Relaxed point defects in Cu2CdSiTeS3 (Cm)

Each is one defect in a periodic cell, named by the atoms that it adds and removes. Nearby atoms may have rearranged, and its site needn't be the most stable one. Unless it was free, the lattice is the bulk crystal's, which may come from another functional.

One S vacancy (Cd6Cu12S17Si6Te6, charge +2), loosely relaxed in r2SCAN:
47
Lattice="3.8296 7.9383 -5.3157 -3.8296 7.9383 5.3157 8.1659 -3.9692 5.3187" pbc="T T T"
Cd 6.082 7.357 -2.487
S 4.135 4.024 -1.461
Te 3.724 8.093 -1.389
Cu 4.59 2.155 -0.349
Cu 4.005 5.891 -0.073
Cu 7.944 6.187 -0.073
Cu 0.056 6.157 0.024
Cu 4.016 10.228 0.048
S 10.007 2.229 1.117
S 2.013 5.74 1.131
S 5.953 6.213 1.111
S 5.985 9.616 1.099
S 1.963 10.148 1.112
S 1.943 13.534 1.096
S 6.111 1.761 1.222
S 9.866 5.7 1.164
Si 9.911 3.937 2.411
Cd 6.222 4.042 2.438
Si 5.921 7.923 2.436
Si 1.931 11.843 2.435
Si 6.013 0.004 2.475
Cd 2.093 8.024 2.538
Si 1.943 4.404 2.747
S 4.28 7.936 3.839
S 4.379 0.087 3.885
S 8.313 3.917 3.856
S 0.236 4.057 3.902
Te 3.926 3.961 4.037
Te 7.878 7.877 3.977
Te 3.916 11.908 3.961
Te 7.974 -0.031 4.059
Te -0.216 7.975 4.116
Cu 7.536 -2.357 4.864
Cu 8.171 5.697 5.294
Cu 4.235 6.208 5.337
Cu 4.226 9.711 5.3
Cu 8.163 10.039 5.287
Cu 4.232 1.792 5.42
Cu 0.174 5.792 5.432
S 2.183 6.253 6.446
S 6.209 2.282 6.451
S 6.168 5.7 6.458
Cd 2.307 3.943 7.649
Cd 6.292 0.036 7.707
Cd 6.359 7.943 7.738
Si 6.08 3.992 7.764
S 4.397 3.825 9.092

One S vacancy (Cd6Cu12S17Si6Te6, charge -2), relaxed in r2SCAN:
47
Lattice="3.8296 7.9383 -5.3157 -3.8296 7.9383 5.3157 8.1659 -3.9692 5.3187" pbc="T T T"
Te 4.044 7.929 -1.604
S 4.098 3.993 -1.547
Cu 3.934 10.022 -0.153
Cu 3.976 2.254 -0.055
Cu 3.917 5.856 -0.116
Cu 0.033 9.725 -0.022
Cu 0.059 14.121 0.014
Cu 7.832 6.168 0.362
S 6.048 1.794 0.899
S 1.961 2.226 1.094
S 10.014 2.237 1.14
S 9.927 5.634 1.136
S 1.939 5.706 1.091
S 2.001 10.144 1.125
S 2.002 13.64 1.13
S 5.764 6.146 1.305
S 5.774 9.706 1.296
Si 5.663 -0.007 2.115
Si 1.902 3.912 2.327
Cd 2.144 7.912 2.426
Si 1.921 11.944 2.357
Cd 6.234 3.821 2.45
Si 10.057 3.939 2.491
Si 5.851 7.927 2.499
S 0.255 3.938 3.743
Cd 3.722 -0.01 3.824
Te 7.625 -0.015 3.855
Te 3.879 3.773 3.934
S 8.366 3.952 3.863
S 4.244 7.95 3.912
Te -0.135 7.941 3.992
Te 7.874 7.957 3.982
Te 3.879 12.106 3.972
Cu 4.262 6.025 5.149
Cu 8.128 2.104 5.227
Cu 0.152 5.674 5.248
Cu 4.28 9.865 5.199
Cu 8.153 -2.105 5.297
Cu 4 1.786 5.654
S 2.215 6.139 6.194
S 6.09 2.288 6.439
S 6.157 5.703 6.44
Cd 6.283 -0.02 7.641
Cd 2.344 4.099 7.727
Si 6.088 3.995 7.76
Cd 6.219 7.948 7.811
S 4.448 3.997 9.157

One S vacancy (Cd6Cu12S17Si6Te6, charge +1, atomic moments summing to 0.6 μB), loosely relaxed in r2SCAN:
47
Lattice="3.8296 7.9383 -5.3157 -3.8296 7.9383 5.3157 8.1659 -3.9692 5.3187" pbc="T T T"
Cd 6.095 7.462 -2.583
S 4.152 4.041 -1.448
Te 3.734 8.082 -1.383
Cu 4.576 2.189 -0.291
Cu 7.946 6.191 -0.063
Cu 3.975 5.898 -0.036
Cu 0.019 9.68 -0.005
Cu 3.996 10.248 0.007
Cu 0.075 6.177 0.054
S 10.005 2.232 1.134
S 5.956 6.212 1.122
S 5.97 9.611 1.079
S 1.954 13.535 1.095
S 6.127 1.773 1.238
S 2.013 5.748 1.169
S 9.874 5.717 1.175
S 1.974 10.12 1.161
Si 1.897 3.963 2.434
Si 9.916 3.952 2.42
Si 5.912 7.931 2.428
Si 1.938 11.843 2.439
Si 6.012 0.015 2.488
Cd 6.178 4.047 2.516
Cd 2.076 7.922 2.549
S 4.279 7.956 3.842
S 4.377 0.091 3.897
S 8.323 3.93 3.867
S 0.295 4.091 3.91
Te 3.922 11.919 3.948
Te 3.856 4.011 4.02
Te 7.872 7.875 3.969
Te 7.966 -0.018 4.073
Te -0.224 8.007 4.138
Cu 7.556 -2.356 4.879
Cu 4.222 6.205 5.316
Cu 4.23 9.729 5.299
Cu 8.158 10.04 5.288
Cu 4.217 1.878 5.368
Cu 0.204 5.812 5.412
S 6.202 2.271 6.479
S 6.161 5.698 6.457
S 2.191 6.272 6.455
Cd 2.302 3.937 7.602
Cd 6.369 0.036 7.802
Si 6.08 3.991 7.769
Cd 6.37 7.932 7.752
S 4.379 3.823 9.083

One S vacancy (Cd6Cu12S17Si6Te6, charge -1, atomic moments summing to 0.6 μB), loosely relaxed in r2SCAN:
47
Lattice="3.8296 7.9383 -5.3157 -3.8296 7.9383 5.3157 8.1659 -3.9692 5.3187" pbc="T T T"
Te 4.022 7.931 -1.585
S 4.092 3.986 -1.538
Cu 3.961 2.239 -0.06
Cu 3.911 5.846 -0.117
Cu 3.931 10.029 -0.144
Cu 0.012 1.845 -0.016
Cu 0.027 9.723 -0.024
Cu 0.062 14.125 0.027
Cu 7.842 6.002 0.308
S 5.999 1.759 0.963
S 1.968 2.211 1.122
S 10.005 2.25 1.128
S 1.941 5.706 1.084
S 9.949 5.677 1.133
S 1.995 10.154 1.112
S 5.811 6.18 1.239
S 5.82 9.689 1.234
S 1.996 13.662 1.164
Si 5.713 -0.009 2.228
Si 1.903 3.922 2.326
Cd 6.262 3.856 2.43
Cd 2.129 7.919 2.409
Si 1.901 11.939 2.355
Si 10.051 3.955 2.464
Si 5.876 7.935 2.492
Cd 3.504 -0.024 3.686
S 0.296 3.956 3.785
Te 7.67 -0.015 3.881
Te 3.902 3.85 3.908
S 8.38 3.962 3.854
S 4.244 7.949 3.877
Te 3.888 12.017 3.946
Te -0.137 7.928 3.982
Te 7.878 7.96 3.987
Cu 8.135 2.125 5.223
Cu 4.229 6.067 5.194
Cu 0.139 5.692 5.278
Cu 4.239 9.81 5.254
Cu 4.009 1.925 5.596
S 2.183 6.173 6.264
S 6.106 2.25 6.439
S 6.149 5.679 6.431
Cd 6.33 -0.013 7.726
Cd 2.356 4.075 7.726
Si 6.083 3.976 7.759
Cd 6.246 7.938 7.771
S 4.446 3.989 9.16

One S vacancy (Cd6Cu12S17Si6Te6, charge -3, atomic moments summing to 0.5 μB), loosely relaxed in r2SCAN:
47
Lattice="3.8296 7.9383 -5.3157 -3.8296 7.9383 5.3157 8.1659 -3.9692 5.3187" pbc="T T T"
Te 4.086 7.921 -1.588
S 4.085 3.993 -1.549
Cu 3.937 10.03 -0.152
Cu 3.969 2.259 -0.058
Cu 3.93 5.847 -0.105
Cu 0.043 9.737 -0.02
Cu 0.056 14.115 0.007
Cu 7.864 6.233 0.395
S 6.032 1.792 0.902
S 1.957 2.241 1.088
S 9.945 5.599 1.145
S 1.948 5.705 1.104
S 2.007 10.146 1.142
S 1.997 13.632 1.129
S 10.02 2.226 1.155
S 5.773 6.125 1.324
S 5.768 9.733 1.312
Si 5.599 -0.014 2.059
Si 1.898 3.911 2.345
Cd 6.282 3.826 2.433
Cd 2.17 7.912 2.442
Si 1.925 11.948 2.376
Si 10.089 3.923 2.506
Si 5.825 7.931 2.478
S 0.214 3.928 3.712
Cd 3.678 -0.019 3.796
Te 7.571 -0.011 3.835
Te 3.87 3.74 3.939
S 8.421 3.945 3.902
S 4.255 7.949 3.938
Te -0.122 7.938 4.006
Te 7.864 7.956 3.963
Te 3.885 12.139 3.983
Cu 8.132 2.084 5.236
Cu 0.132 5.65 5.227
Cu 4.259 5.998 5.153
Cu 4.276 9.882 5.21
Cu 8.152 -2.084 5.292
Cu 4.01 1.727 5.668
S 2.192 6.133 6.177
S 6.095 2.326 6.433
S 6.162 5.72 6.448
Cd 6.228 -0.012 7.541
Cd 2.372 4.103 7.701
Si 6.11 4.013 7.767
Cd 6.177 7.946 7.804
S 4.48 4.01 9.177

One Te vacancy (Cd6Cu12S18Si6Te5, charge +2), loosely relaxed in r2SCAN:
47
Lattice="3.8296 7.9383 -5.3157 -3.8296 7.9383 5.3157 8.1659 -3.9692 5.3187" pbc="T T T"
S 4.089 4.02 -1.465
Cu 3.982 2.244 0.02
Cu 0.042 6.155 -0.011
Cu 8.017 6.152 -0.021
Cu 0.036 9.738 0.004
Cu 4.075 5.429 0.29
Cu 4.087 10.44 0.258
S 10.035 2.212 1.138
S 10.019 5.705 1.131
S 5.995 6.205 1.132
S 5.98 9.583 1.074
S 2.007 10.169 1.14
S 5.98 1.738 1.168
S 1.922 2.241 1.168
S 1.997 5.696 1.161
S 1.903 13.623 1.16
Cd 2.565 -0.013 2.119
Si 9.496 3.959 2.131
Si 5.973 -0.002 2.465
Si 1.923 3.968 2.49
Cd 6.102 3.97 2.476
Cd 2.168 7.934 2.489
Si 5.896 7.924 2.456
Si 1.918 11.89 2.471
S 4.333 0.012 3.885
S 0.245 3.943 3.851
S 8.372 3.977 3.884
S 4.286 7.962 3.88
Te 7.919 0.01 4.02
Te 7.856 7.918 3.995
Te -0.128 7.959 4.025
Te 3.912 11.921 3.96
Te 3.858 3.979 4.057
Cu 8.189 -2.217 5.247
Cu 8.182 10.13 5.223
Cu 4.218 1.792 5.33
Cu 0.131 5.735 5.339
Cu 4.193 6.189 5.323
Cu 4.176 9.756 5.33
S 6.188 2.26 6.433
S 6.168 5.661 6.424
S 2.148 6.246 6.44
Cd 2.335 3.94 7.642
Cd 6.295 0.078 7.775
Si 6.097 3.964 7.756
Cd 6.32 7.835 7.763
S 4.427 3.961 9.113

One Te vacancy (Cd6Cu12S18Si6Te5, charge -2), relaxed in r2SCAN:
47
Lattice="3.8296 7.9383 -5.3157 -3.8296 7.9383 5.3157 8.1659 -3.9692 5.3187" pbc="T T T"
S 4.125 4.025 -1.492
Cd 4.148 7.939 -1.379
Cu 7.993 6.28 -0.162
Cu 0.101 6.159 -0.09
Cu 0.086 9.7 -0.079
Cu 0.053 1.825 0.021
Cu 3.94 2.232 -0.019
Cu 0.054 14.117 0.006
Cu 4.141 5.751 0.063
Cu 4.165 10.128 0.081
S 9.952 2.224 1.002
S 9.926 5.714 0.968
S 5.964 1.727 1.101
S 2.062 5.677 1.095
S 2.06 10.161 1.096
S 1.98 2.17 1.213
S 6.082 6.171 1.189
S 6.112 9.676 1.209
S 1.971 13.689 1.213
Si 10.191 3.982 2.333
Si 5.839 0.018 2.444
Si 1.965 3.905 2.386
Cd 2.235 7.914 2.362
Si 1.935 11.942 2.366
Cd 6.299 3.903 2.507
Si 6.012 7.912 2.459
S 4.138 0.053 3.681
S 0.314 3.893 3.831
S 8.465 3.962 3.791
S 4.342 7.912 3.822
Te 7.89 0 3.918
Te 3.925 3.973 3.972
Te -0.039 7.928 3.978
Te 7.993 7.955 3.976
Te 3.87 11.92 3.953
Cu 4.258 1.716 5.245
Cu 4.141 9.726 5.243
Cu 0.11 5.691 5.3
Cu 4.199 6.148 5.32
S 6.229 2.244 6.416
S 6.219 5.683 6.431
S 2.144 6.225 6.429
Cd 6.393 -0.076 7.628
Si 6.17 3.958 7.739
Cd 6.351 8 7.677
Cd 2.381 4.024 7.796
S 4.54 3.993 9.151

One Te vacancy (Cd6Cu12S18Si6Te5, charge +1, atomic moments summing to 0.6 μB), loosely relaxed in r2SCAN:
47
Lattice="3.8296 7.9383 -5.3157 -3.8296 7.9383 5.3157 8.1659 -3.9692 5.3187" pbc="T T T"
S 4.079 4.008 -1.475
Cu 3.988 2.22 0.007
Cu 0.025 6.11 0.034
Cu 8.064 6.173 0.009
Cu 0.018 9.794 0.034
Cu 4.088 5.424 0.271
Cu 4.082 10.469 0.274
S 5.973 1.689 1.138
S 5.982 6.26 1.093
S 5.985 9.623 1.08
S 2.002 10.193 1.147
S 1.91 13.622 1.145
S 1.932 2.242 1.157
S 10.012 2.231 1.154
S 2.011 5.668 1.156
S 10.02 5.708 1.163
Si 9.08 3.969 2.01
Cd 2.575 -0.013 2.079
Cd 2.161 7.926 2.439
Si 5.893 7.939 2.441
Si 5.968 -0.016 2.45
Si 1.966 3.957 2.49
Cd 6.327 3.971 2.453
Si 1.922 11.905 2.478
S 4.266 7.947 3.844
S 4.32 0.001 3.858
S 0.286 3.947 3.85
Te 7.901 -0.016 4.027
Te 3.969 3.956 3.974
Te -0.121 7.95 3.989
Te 7.852 7.965 4
Te 3.891 11.925 3.984
S 8.543 3.979 4.095
Cu 8.169 -2.24 5.286
Cu 4.217 1.791 5.315
Cu 0.15 5.747 5.333
Cu 4.182 6.158 5.294
Cu 4.212 9.722 5.33
Cu 8.153 10.18 5.269
S 2.156 6.207 6.445
S 6.164 2.229 6.479
S 6.145 5.68 6.452
Cd 2.312 3.94 7.693
Cd 6.294 7.917 7.736
Cd 6.294 -0.002 7.782
Si 6.081 3.964 7.753
S 4.427 3.971 9.126

One Te vacancy (Cd6Cu12S18Si6Te5, charge -1, atomic moments summing to 0.6 μB), loosely relaxed in r2SCAN:
47
Lattice="3.8296 7.9383 -5.3157 -3.8296 7.9383 5.3157 8.1659 -3.9692 5.3187" pbc="T T T"
S 4.137 3.984 -1.515
Cd 4.148 7.94 -1.462
Cu 0.094 6.158 -0.089
Cu 8.046 6.224 -0.144
Cu 0.096 9.72 -0.074
Cu 0.066 1.804 0.013
Cu 3.949 2.229 0.003
Cu 0.07 14.116 0.004
Cu 4.145 5.653 0.062
Cu 4.16 10.22 0.066
S 9.976 5.678 1.042
S 5.981 1.711 1.112
S 9.998 2.248 1.065
S 2.067 5.711 1.085
S 6.065 6.206 1.121
S 6.081 9.654 1.134
S 2.075 10.14 1.087
S 1.985 2.173 1.223
S 1.978 13.683 1.217
Si 1.977 3.924 2.37
Cd 6.24 3.919 2.444
Si 10.092 3.974 2.4
Cd 2.194 7.923 2.431
Si 5.983 7.925 2.438
Si 1.963 11.934 2.363
Si 5.85 0.002 2.458
S 4.171 0.029 3.729
S 0.312 3.938 3.8
S 8.405 3.973 3.795
S 4.337 7.93 3.826
Te 7.895 -0.009 3.946
Te 3.902 11.894 3.95
Te 3.916 3.994 3.974
Te -0.062 7.937 4.003
Te 7.969 7.961 3.955
Cu 4.275 1.743 5.231
Cu 0.113 5.701 5.312
Cu 4.211 6.167 5.32
Cu 4.175 9.722 5.281
S 6.226 2.256 6.409
S 6.225 5.677 6.422
S 2.153 6.228 6.424
Cd 6.374 -0.038 7.638
Si 6.164 3.961 7.743
Cd 6.345 7.959 7.687
Cd 2.384 4.013 7.752
S 4.52 3.981 9.14

One Cu vacancy (Cd6Cu11S18Si6Te6, charge -1), relaxed in r2SCAN:
47
Lattice="3.8296 7.9383 -5.3157 -3.8296 7.9383 5.3157 8.1659 -3.9692 5.3187" pbc="T T T"
S 4.12 3.988 -1.487
Te 3.722 7.966 -1.364
Cu 4.054 2.225 0.009
Cu 3.983 5.783 -0.029
Cu 7.951 6.168 -0.005
Cu 4.026 10.14 -0.021
S 2.035 2.344 1.114
S 9.896 5.642 1.129
S 5.94 6.206 1.146
S 5.989 9.646 1.138
S 1.987 10.199 1.117
S 1.973 13.644 1.126
S 6.01 1.726 1.167
S 9.999 2.211 1.162
S 1.992 5.725 1.158
Cd 2.155 0.099 2.344
Si 1.979 3.986 2.45
Si 9.891 3.97 2.43
Si 5.933 7.932 2.448
Cd 2.171 7.96 2.442
Si 1.926 11.923 2.425
Si 5.959 0.007 2.494
Cd 6.176 3.968 2.468
S 4.253 0.009 3.829
S 0.317 3.991 3.844
S 8.292 3.889 3.883
S 4.299 7.964 3.856
Te 3.902 4.009 4.045
Te 7.912 7.914 3.977
Te -0.113 7.96 3.988
Te 3.894 11.914 3.967
Te 7.839 -0.226 4.1
Cu 8.191 2.034 5.235
Cu 4.204 1.775 5.316
Cu 8.183 5.714 5.292
Cu 0.184 5.776 5.312
Cu 4.212 6.204 5.345
Cu 4.207 9.741 5.337
Cu 8.176 10.134 5.25
S 6.187 2.207 6.443
S 6.183 5.675 6.472
S 2.158 6.252 6.451
Cd 6.377 -0.08 7.703
Cd 2.382 3.99 7.743
Si 6.079 3.925 7.754
Cd 6.248 7.928 7.835
S 4.476 3.97 9.13

One Cd vacancy (Cd5Cu12S18Si6Te6, charge -2), loosely relaxed in r2SCAN:
47
Lattice="3.8296 7.9383 -5.3157 -3.8296 7.9383 5.3157 8.1659 -3.9692 5.3187" pbc="T T T"
Te 4.011 7.935 -1.642
S 4.148 3.933 -1.475
Cu 4.003 10.012 -0.154
Cu 3.992 5.866 -0.134
Cu 8.003 6.206 -0.053
Cu 0.02 6.157 -0.016
Cu 0.032 9.728 -0.004
Cu 0.034 1.795 0.072
Cu 3.967 2.217 0.058
Cu 0.03 14.096 0.063
S 2.016 5.749 1.113
S 9.94 5.671 1.132
S 5.96 6.22 1.129
S 5.968 9.655 1.135
S 2.026 10.12 1.107
S 5.967 1.709 1.17
S 1.981 2.252 1.207
S 9.957 2.25 1.153
S 1.972 13.611 1.193
Si 1.931 3.977 2.384
Cd 6.174 3.971 2.435
Si 5.92 7.933 2.436
Si 1.933 11.893 2.379
Si 5.832 0.004 2.522
Si 10.012 3.97 2.498
Cd 2.154 7.936 2.451
S 4.163 0.009 3.794
S 0.311 4.012 3.839
S 8.309 3.975 3.847
S 4.293 7.945 3.864
Te 7.868 -0.012 4.002
Te 3.885 3.992 3.984
Te -0.105 7.942 4.044
Te 7.892 7.955 3.984
Te 3.883 11.9 3.972
Cu 4.188 1.747 5.275
Cu 4.175 6.159 5.33
Cu 4.156 9.742 5.332
Cu 0.146 5.737 5.388
S 6.146 2.259 6.466
S 6.163 5.686 6.484
S 2.151 6.226 6.494
Cd 6.364 -0.032 7.746
Cd 2.337 3.961 7.77
Si 6.11 3.964 7.801
Cd 6.353 7.961 7.788
S 4.461 3.969 9.197

One Cd vacancy (Cd5Cu12S18Si6Te6, charge -1, atomic moments summing to 0.8 μB), loosely relaxed in r2SCAN:
47
Lattice="3.8296 7.9383 -5.3157 -3.8296 7.9383 5.3157 8.1659 -3.9692 5.3187" pbc="T T T"
Te 4.017 7.938 -1.646
S 4.138 3.942 -1.477
Cu 4.009 10.025 -0.16
Cu 3.995 5.86 -0.144
Cu 8.004 6.228 -0.056
Cu 3.961 2.225 0.042
Cu 0.027 6.163 -0.017
Cu 0.041 9.723 -0.005
Cu 0.042 1.793 0.065
Cu 0.042 14.102 0.052
S 2.016 5.747 1.117
S 9.949 5.674 1.135
S 5.961 6.216 1.137
S 5.971 9.655 1.143
S 2.03 10.122 1.112
S 5.964 1.711 1.17
S 1.982 2.249 1.207
S 9.971 2.244 1.155
S 1.975 13.617 1.198
Si 1.941 3.972 2.383
Cd 6.181 3.967 2.444
Si 5.927 7.932 2.443
Si 1.938 11.897 2.378
Si 5.836 0.002 2.518
Si 10 3.967 2.488
Cd 2.156 7.935 2.45
S 4.144 0.009 3.776
S 0.303 4.002 3.832
S 8.315 3.975 3.853
S 4.294 7.945 3.87
Te 7.866 -0.01 4.007
Te 3.885 3.985 4.003
Te 7.88 7.955 4.005
Te 3.875 11.908 3.996
Te -0.115 7.938 4.056
Cu 4.189 1.727 5.269
Cu 4.18 6.166 5.332
Cu 4.166 9.734 5.335
Cu 0.141 5.719 5.372
S 6.149 2.259 6.464
S 6.17 5.687 6.484
S 2.147 6.225 6.49
Cd 6.343 -0.025 7.737
Cd 2.341 3.964 7.771
Si 6.095 3.965 7.793
Cd 6.331 7.954 7.782
S 4.458 3.972 9.199

One Si vacancy (Cd6Cu12S18Si5Te6, charge -4), loosely relaxed in r2SCAN:
47
Lattice="3.8296 7.9383 -5.3157 -3.8296 7.9383 5.3157 8.1659 -3.9692 5.3187" pbc="T T T"
S 4.156 4.021 -1.51
Te 3.801 7.923 -1.402
Cu 0.06 1.949 -0.033
Cu 4.133 2.273 -0.009
Cu 3.995 5.783 0.006
Cu 3.967 10.095 -0.034
Cu 0.028 14.093 -0.017
Cu 7.888 6.142 0.09
S 5.995 1.718 1.087
S 2.046 2.218 1.133
S 9.949 5.563 1.106
S 2.022 13.644 1.118
S 10.007 2.178 1.165
S 1.982 5.693 1.168
S 5.882 9.692 1.24
S 1.965 10.172 1.152
S 5.902 6.165 1.268
Cd 6.203 3.751 2.345
Si 1.972 3.927 2.433
Si 1.978 11.939 2.429
Si 9.937 3.901 2.454
Cd 2.208 7.921 2.528
Si 5.908 7.938 2.469
Cd 2.51 0.016 2.581
Cd 10.011 -0.008 2.74
S 0.238 3.898 3.727
Te 7.623 -0.006 3.894
S 8.318 3.953 3.878
S 4.333 7.951 3.92
Te 7.989 7.959 3.887
Te 3.941 11.932 3.947
Te 3.92 3.958 3.969
Te -0.114 7.949 4.02
S 4.35 -0.005 4.128
Cu 8.19 2.035 5.247
Cu 0.252 5.636 5.242
Cu 8.15 5.793 5.287
Cu 4.113 6.137 5.346
Cu 4.059 1.802 5.394
Cu 4.151 9.776 5.356
S 6.121 2.351 6.42
S 2.103 6.186 6.352
S 6.149 5.749 6.477
Cd 6.386 -0.016 7.426
Cd 2.394 4.174 7.638
Si 6.112 4.021 7.768
S 4.481 4.003 9.183

One Si vacancy (Cd6Cu12S18Si5Te6, charge -3, atomic moments summing to 0.8 μB), loosely relaxed in r2SCAN:
47
Lattice="3.8296 7.9383 -5.3157 -3.8296 7.9383 5.3157 8.1659 -3.9692 5.3187" pbc="T T T"
S 4.121 4.037 -1.52
Te 3.79 7.928 -1.384
Cu 0.075 1.957 -0.039
Cu 4.103 2.285 -0.039
Cu 4.002 5.785 0.01
Cu 3.972 10.098 -0.024
Cu 0.03 14.095 -0.009
Cu 7.912 6.164 0.08
S 5.961 1.744 1.061
S 9.966 5.565 1.111
S 2.026 13.64 1.131
S 2.044 2.243 1.151
S 9.999 2.176 1.159
S 1.983 5.699 1.163
S 5.902 9.697 1.233
S 1.97 10.174 1.156
S 5.919 6.175 1.254
Cd 6.202 3.77 2.36
Si 1.952 3.951 2.444
Si 1.956 11.932 2.435
Si 9.937 3.898 2.455
Cd 2.2 7.929 2.516
Si 5.929 7.942 2.465
Cd 2.448 0.015 2.574
Cd 9.992 -0.018 2.705
S 0.239 3.917 3.76
Te 7.623 -0.016 3.899
S 8.314 3.943 3.877
S 4.34 7.955 3.904
Te 7.977 7.961 3.908
Te 3.919 3.94 4
Te -0.105 7.959 4.012
Te 3.943 11.941 3.966
S 4.354 -0.024 4.067
Cu 8.188 2.036 5.258
Cu 0.265 5.664 5.265
Cu 8.161 5.784 5.283
Cu 4.151 6.133 5.315
Cu 4.066 1.752 5.359
Cu 4.128 9.77 5.361
S 2.164 6.152 6.327
S 6.122 2.334 6.421
S 6.168 5.735 6.477
Cd 6.388 -0.023 7.461
Cd 2.385 4.147 7.684
Si 6.105 4.007 7.772
S 4.479 4.003 9.191

One interstitial S atom (Cd6Cu12S19Si6Te6, charge -2), loosely relaxed in r2SCAN:
49
Lattice="3.8296 7.9383 -5.3157 -3.8296 7.9383 5.3157 8.1659 -3.9692 5.3187" pbc="T T T"
S 4.073 3.927 -1.558
Te 3.774 7.974 -1.205
Cu 8.181 6.123 -0.156
Cu 3.888 2.178 -0.083
Cu 4.135 5.654 -0.078
Cu 4.163 10.216 -0.015
Cu 0.039 1.75 0.123
Cu 0.087 6.245 0.116
Cu -0.051 9.755 0.103
Cu 7.752 2.245 0.58
S 6.136 6.233 0.907
S 2.075 5.496 1.018
S 6.205 9.736 0.951
S 1.999 10.376 0.96
S 1.99 2.12 1.239
S 1.901 13.702 1.194
S 9.979 2.473 1.293
S 9.999 5.788 1.253
S 5.618 1.887 1.374
Cd 1.901 7.944 1.892
Si 5.843 7.977 2.144
Si 6.295 -0.04 2.232
Cd 6.341 4.144 2.365
Si 1.923 11.931 2.418
Si 1.99 3.909 2.451
Cd 2.334 -0.046 2.641
Si 9.996 4.112 2.578
S 4.065 8.018 3.093
S 4.517 -0.038 3.803
S 0.325 3.994 3.816
Te 4.017 4.047 3.924
S 8.333 4.038 3.966
Te 0.071 7.874 4
Te 7.619 7.938 3.987
Te 3.883 11.81 3.984
Te 7.861 0.006 4.241
Cu 4.372 1.792 5.119
Cu 0.079 5.714 5.366
Cu 8.082 10.064 5.38
Cu 4.004 5.752 5.701
S 4.209 7.952 6.099
S 6.198 2.172 6.554
S 6.185 5.492 6.626
S 1.905 5.936 6.678
Cd 6.172 7.946 7.788
Cd 6.216 0.015 7.919
Cd 2.443 3.763 7.882
Si 6.186 3.843 7.907
S 4.539 3.929 9.306

One interstitial S atom (Cd6Cu12S19Si6Te6, charge -1, atomic moments summing to 0.8 μB), loosely relaxed in r2SCAN:
49
Lattice="3.8296 7.9383 -5.3157 -3.8296 7.9383 5.3157 8.1659 -3.9692 5.3187" pbc="T T T"
S 4.106 3.924 -1.519
Te 3.747 7.963 -1.242
Cu 8.168 6.16 -0.155
Cu 4.123 5.68 -0.068
Cu 3.923 2.191 -0.015
Cu 4.108 10.207 -0.047
Cu 0.054 1.73 0.124
Cu 0.09 6.273 0.126
S 6.128 6.214 0.925
S 6.136 9.697 0.945
S 2.074 5.547 1.048
S 1.985 10.322 0.98
S 1.999 2.154 1.24
S 10.028 2.402 1.244
S 9.991 5.742 1.214
S 1.925 13.674 1.173
S 5.752 1.925 1.295
Cd 1.968 7.95 2.022
Si 5.869 7.953 2.181
Si 6.247 -0.012 2.318
Cd 6.224 4.175 2.45
Si 1.911 11.912 2.404
Si 1.952 3.937 2.454
Si 9.964 4.061 2.527
Cd 2.276 -0.05 2.594
S 4.129 7.963 3.231
S 4.465 -0.008 3.771
S 0.287 4.003 3.805
S 8.303 3.996 3.909
Te 3.942 4.004 3.992
Te 0.024 7.909 4.012
Te 7.682 7.945 3.969
Te 3.897 11.866 3.952
Te 7.819 0.016 4.316
Cu 4.349 1.758 5.181
Cu 0.095 5.726 5.34
Cu 8.132 5.773 5.338
Cu 8.134 10.087 5.337
Cu 4.046 5.811 5.702
Cu 4.025 10.048 5.675
S 4.23 7.93 6.264
S 6.189 2.202 6.537
S 6.222 5.538 6.594
S 1.929 5.986 6.629
Cd 6.227 -0.001 7.838
Cd 2.431 3.763 7.826
Si 6.163 3.874 7.878
Cd 6.199 7.956 7.933
S 4.515 3.955 9.267

One interstitial Te atom (Cd6Cu12S18Si6Te7, charge -2), loosely relaxed in r2SCAN:
49
Lattice="3.8296 7.9383 -5.3157 -3.8296 7.9383 5.3157 8.1659 -3.9692 5.3187" pbc="T T T"
Te 3.616 7.971 -1.405
S 4.704 3.893 -0.057
Cu 4.122 10.129 -0.123
Cu 3.678 5.839 0.012
Cu 7.959 6.108 -0.035
Cu 0.124 14.16 -0.018
Cu 3.864 1.864 0.267
S 9.765 2.635 0.778
S 2.062 10.216 0.91
S 2.297 13.766 0.87
S 5.947 6.529 1.038
S 9.96 5.879 1.064
S 6.047 9.826 1.079
S 5.927 1.394 1.173
S 1.734 5.754 1.161
S 1.802 2.135 1.296
Cd 6.125 4.022 2.007
Si 1.923 12.023 2.136
Si 9.823 4.091 2.263
Cd 2.339 8.067 2.28
Si 5.984 -0.24 2.445
Si 1.926 3.995 2.391
Si 6.016 8.103 2.374
Te -0.412 12.645 2.355
Cd 2.151 -0.176 2.509
S 8.151 4.054 3.636
Cd -1.54 10.542 3.603
S 4.317 -0.09 3.809
Te 7.995 0.09 3.822
S 0.338 4.001 3.822
Te 3.957 3.991 3.833
Te -0.008 7.922 3.806
S 4.353 7.985 3.788
Te 3.734 11.885 3.901
Te 7.881 8.009 4.007
Cu 4.163 1.791 5.135
Cu 8.061 2.302 5.131
Cu 8.153 -2.064 5.184
Cu 8.176 5.718 5.227
Cu 0.469 5.777 5.189
Cu 4.278 6.155 5.19
Cu 3.994 9.675 5.299
S 6.106 2.11 6.345
S 6.159 5.541 6.38
S 2.327 6.023 6.431
Si 6.098 3.828 7.601
Cd 6.342 0.013 7.805
Cd 2.309 3.938 7.901
S 4.551 3.983 9.117
